Relaxed structures: I-43d Bi4Si3O12(110) on P42/nmc ZrO2(100)

1 cell of Bi4Si3O12(110) on 4 of ZrO2(100), with [1-11] along [021]; the film is strained by +1.6% and −0.7% in the plane and +0.0% along its normal. The learned potential PET-MAD placed the film on the substrate, for up to three pairs of terminations. DFT then relaxed up to 6 Å on each side of the interface, with the rest of the substrate held and the rest of the film rigid, and the same atoms of each slab alone.

The interface (20 Bi, 148 O, 15 Si and 44 Zr atoms), relaxed in r2SCAN+rVV10:
227
Lattice="7.1917 5.2012 0 -7.1917 5.2012 0 0 0 51.2" pbc="T T F"
O -1.799 3.429 6.647
O 1.797 3.429 6.647
O -5.395 6.178 6.593
O -1.799 6.178 6.593
O 1.797 6.178 6.593
O 5.393 6.178 6.593
O -1.799 8.63 6.647
O 1.797 8.63 6.647
Zr 0 2.107 6.932
Zr -3.596 7.309 6.932
Zr 0 7.309 6.932
Zr 3.595 7.309 6.932
Zr -5.393 4.759 8.197
Zr -1.797 4.759 8.197
Zr 1.799 4.759 8.197
Zr 5.394 4.759 8.197
O 0.001 0.749 8.451
O -3.597 3.389 8.485
O -0.001 3.389 8.485
O 3.594 3.389 8.485
O -3.594 5.951 8.451
O 0.001 5.95 8.451
O 3.597 5.95 8.451
O -0.001 8.59 8.485
O -5.396 4.185 10.261
O -1.8 4.185 10.261
O 1.795 4.185 10.261
O 5.391 4.185 10.261
O -1.797 1.598 10.416
O 1.799 1.598 10.416
Zr 0.003 2.546 10.419
O -1.797 6.799 10.416
O 1.799 6.799 10.416
Zr -3.593 7.747 10.419
Zr 0.003 7.747 10.419
Zr 3.598 7.747 10.419
O 0 1.041 12.103
O -3.596 3.642 12.103
O 0 3.642 12.103
O 3.596 3.642 12.103
Zr -5.394 5.201 12.103
Zr -1.798 5.201 12.103
Zr 1.798 5.201 12.103
Zr 5.394 5.201 12.103
O -3.596 6.242 12.103
O 0 6.242 12.103
O 3.596 6.242 12.103
O 0 8.843 12.103
O -1.798 1.56 13.901
O 1.798 1.56 13.901
Zr -3.596 2.601 13.901
Zr 0 2.601 13.901
Zr 3.596 2.601 13.901
O -5.394 4.16 13.901
O -1.798 4.16 13.901
O 1.798 4.16 13.901
O 5.394 4.16 13.901
O -1.798 6.761 13.901
O 1.798 6.761 13.901
Zr 0 7.802 13.901
O 0 1.041 15.699
O -3.596 3.642 15.699
O 0 3.642 15.699
O 3.596 3.642 15.699
Zr -5.394 5.201 15.699
Zr -1.798 5.201 15.699
Zr 1.798 5.201 15.699
Zr 5.394 5.201 15.699
O -3.596 6.242 15.699
O 0 6.242 15.699
O 3.596 6.242 15.699
O 0 8.843 15.699
O -1.798 1.56 17.497
O 1.798 1.56 17.497
Zr -3.596 2.601 17.497
Zr 0 2.601 17.497
Zr 3.596 2.601 17.497
O -5.394 4.16 17.497
O -1.798 4.16 17.497
O 1.798 4.16 17.497
O 5.394 4.16 17.497
O -1.798 6.761 17.497
O 1.798 6.761 17.497
Zr 0 7.802 17.497
O 0 1.041 19.295
O -3.596 3.642 19.295
O 0 3.642 19.295
O 3.596 3.642 19.295
Zr -5.394 5.201 19.295
Zr -1.798 5.201 19.295
Zr 1.798 5.201 19.295
Zr 5.394 5.201 19.295
O -3.596 6.242 19.295
O 0 6.242 19.295
O 3.596 6.242 19.295
O 0 8.843 19.295
O -1.773 1.582 21.041
Zr 0.003 2.588 21.025
O 1.821 6.812 20.981
Zr -3.59 7.79 21.027
Zr 0.002 7.751 21.043
O 1.783 1.538 21.119
O -5.414 4.168 21.099
O -1.796 4.161 21.091
O 1.795 4.174 21.101
O 5.362 4.18 21.116
O -1.805 6.761 21.079
Zr 3.616 7.755 21.052
O 0.112 6.131 22.82
O -3.636 3.584 22.915
O 0.02 3.576 22.879
O 3.559 3.579 22.855
Zr -5.428 5.095 22.907
O -3.633 6.153 22.909
O 3.648 6.167 22.916
O -0.048 8.805 22.877
O -0.016 1.008 23.026
Zr -1.759 5.029 23.001
Zr 1.847 4.994 23.122
Zr 5.377 5.016 23.11
O -1.705 6.558 24.395
Zr 0.126 7.546 24.495
Zr -3.483 7.583 24.488
Zr -0.052 2.495 24.568
Zr 3.704 7.613 24.592
O -1.741 3.815 24.678
O 1.879 6.532 24.669
O 1.666 9.155 24.721
O -1.793 1.298 24.84
O 1.737 3.797 24.793
O 5.162 3.874 24.773
O -5.35 6.525 24.803
Bi -5.033 5.211 26.457
O -0.42 7.578 26.485
O -3.072 6.677 26.567
O -3.949 2.943 26.651
Si -1.517 6.585 27.15
O 0.428 1.52 27.34
O -0.933 5.086 27.421
Bi 4.832 4.373 27.521
Si 3.188 7.31 28.029
O 4.48 6.352 28.114
O 1.771 6.474 28.226
Bi 0.824 4.607 28.478
O -1.688 7.319 28.618
Si 0.375 0.846 28.813
O 6.487 4.766 28.843
O -5.415 5.224 28.953
O 3.502 3.965 29.194
O -3.845 3.038 29.378
Bi -0.001 7.962 29.796
Bi -3.5 5.149 29.89
O 0.134 1.748 30.155
O -0.055 5.589 30.273
Si 3.893 3.464 30.688
Bi 4.808 6.904 30.926
O -4.157 7.319 31.044
O -1.727 8.297 31.034
O -1.863 3.858 31.18
O -4.794 4.715 31.513
Si -0.546 4.723 31.595
O 3.626 4.729 31.687
O 0.727 3.826 32.018
Bi 1.252 1.701 32.215
O 3.195 7.413 32.298
O 0.662 8.02 32.26
Si 2.147 8.647 32.493
O -1.222 1.465 32.807
O -0.974 5.652 32.872
Bi 2.416 5.176 33.395
Bi -1.181 7.776 33.396
O 2.623 3.051 33.917
O -4.815 4.064 33.985
Si 5.741 6.048 34.299
O 4.256 5.421 34.533
O -0.403 10.016 34.494
Bi -2.345 4.302 34.574
O -2.871 6.426 34.775
O 0.15 7.269 35.052
Si -4.148 7.343 35.206
O -1.254 2.072 35.361
O -5.424 6.426 35.639
Bi -5.954 4.305 35.835
O -0.708 4.811 35.921
O 1.829 5.426 35.883
Si 0.342 6.045 36.115
O -3.478 4.06 36.424
O 3.472 3.054 36.491
Bi 0.077 2.581 37.017
Bi 3.675 5.178 37.016
O -0.122 0.454 37.54
O 0.117 6.662 37.607
Si -3.254 3.445 37.918
O -1.766 2.825 38.149
O 2.891 7.41 38.114
Bi -2.357 6.904 38.196
O -1.827 9.027 38.391
O 2.346 4.672 38.674
Si -0.563 9.933 38.813
O -3.376 4.693 38.944
O 0.716 9.005 39.196
O 0.669 2.799 39.503
Bi 1.272 6.888 39.471
O -3.951 7.477 39.545
Si 2.143 3.452 39.742
O -1.234 6.593 40.017
O 6.263 5.597 40.191
Bi -4.917 5.224 40.403
Bi -1.237 2.676 40.697
O 2.618 8.34 40.989
O 2.29 4.058 41.259
Si -1.585 6.286 41.579
O -3.123 5.702 41.801
Bi 5.132 4.48 41.927
O -0.638 4.964 41.948
O 4.354 6.676 41.909
O 0.113 2.303 42.387
Si 3.011 7.51 42.36
O -5.652 5.202 42.548
O -1.375 7.593 42.479
O 1.811 6.484 42.697
Bi 1.139 4.508 42.964
Si 0.424 0.979 43.322
O 6.285 5.27 43.455
O -3.833 3.291 43.605
Bi -3.985 5.36 43.871
O 1.337 1.355 44.594

The strained slab of I-43d Bi4Si3O12(110) alone (20 Bi, 60 O and 15 Si atoms), relaxed in r2SCAN+rVV10:
95
Lattice="7.1917 5.2012 0 -7.1917 5.2012 0 0 0 32" pbc="T T F"
O -2.424 6.531 6.627
Bi -4.291 5.341 7.345
O -4.413 3.267 7.594
O -0.185 5.24 7.757
Si -1.511 6.158 7.899
Bi 4.962 4.513 8.242
O 4.323 6.488 8.582
O 0.31 2.377 8.715
O -2.624 5.183 8.676
O -1.2 7.489 8.823
Si 3.091 7.498 8.86
Bi 0.959 4.476 9.305
O 6.74 4.958 9.259
O 1.747 6.649 9.274
O -5.157 5.681 9.413
Si 0.499 1.076 9.627
O 3.787 4.015 9.911
O -3.762 3.145 10.233
Bi 0.135 7.87 10.515
Bi -3.382 5.219 10.814
O -0.179 5.6 11.025
O 0.144 1.396 11.186
Si 3.943 3.457 11.447
O 2.852 2.28 11.673
Bi 4.816 6.889 11.742
O -1.766 8.025 11.691
O -1.819 3.802 12.018
O -4.924 4.695 12.27
Si -0.538 4.725 12.397
O 3.728 4.709 12.478
O 0.729 3.82 12.816
Bi 1.254 1.696 13.013
O 3.197 7.408 13.095
O 0.664 8.014 13.058
Si 2.149 8.642 13.291
O -1.22 1.46 13.605
O -0.972 5.647 13.669
Bi 2.418 5.171 14.193
Bi -1.179 7.771 14.194
O 2.625 3.046 14.715
O -4.813 4.059 14.783
Si 5.743 6.043 15.097
O 4.258 5.416 15.331
O -0.401 10.011 15.292
Bi -2.343 4.297 15.372
O -2.869 6.421 15.572
O 0.152 7.264 15.85
Si -4.146 7.337 16.004
O -1.251 2.067 16.159
O -5.422 6.42 16.436
Bi 1.24 9.501 16.633
O -0.706 4.806 16.719
O 1.831 5.42 16.681
Si 0.345 6.039 16.913
O -3.476 4.055 17.222
O 3.474 3.048 17.289
Bi 0.079 2.575 17.814
Bi 3.677 5.173 17.813
O -0.12 0.449 18.338
O 0.119 6.657 18.405
Si -3.252 3.44 18.715
O -1.764 2.82 18.947
O 2.893 7.405 18.911
Bi -2.355 6.899 18.993
O -1.825 9.021 19.188
O 2.348 4.667 19.471
Si -0.561 9.927 19.61
O -3.374 4.688 19.741
O 0.718 9 19.994
O 0.671 2.793 20.301
Bi 1.274 6.883 20.269
O -3.949 7.472 20.343
Si 2.145 3.447 20.54
O -1.232 6.588 20.815
O 6.265 5.591 20.989
Bi -4.915 5.219 21.201
Bi -1.235 2.671 21.495
O 2.62 8.335 21.786
O 2.292 4.053 22.057
Si -1.583 6.281 22.377
O -3.121 5.697 22.599
Bi 5.134 4.475 22.725
O -0.636 4.958 22.746
O 4.356 6.671 22.707
O 0.115 2.298 23.185
Si 3.013 7.504 23.157
O -5.65 5.196 23.346
O -1.373 7.588 23.276
O 1.813 6.479 23.495
Bi 1.141 4.503 23.761
Si 0.426 0.974 24.12
O 6.287 5.264 24.252
O -3.831 3.285 24.402
Bi -3.983 5.354 24.669
O 1.339 1.35 25.392
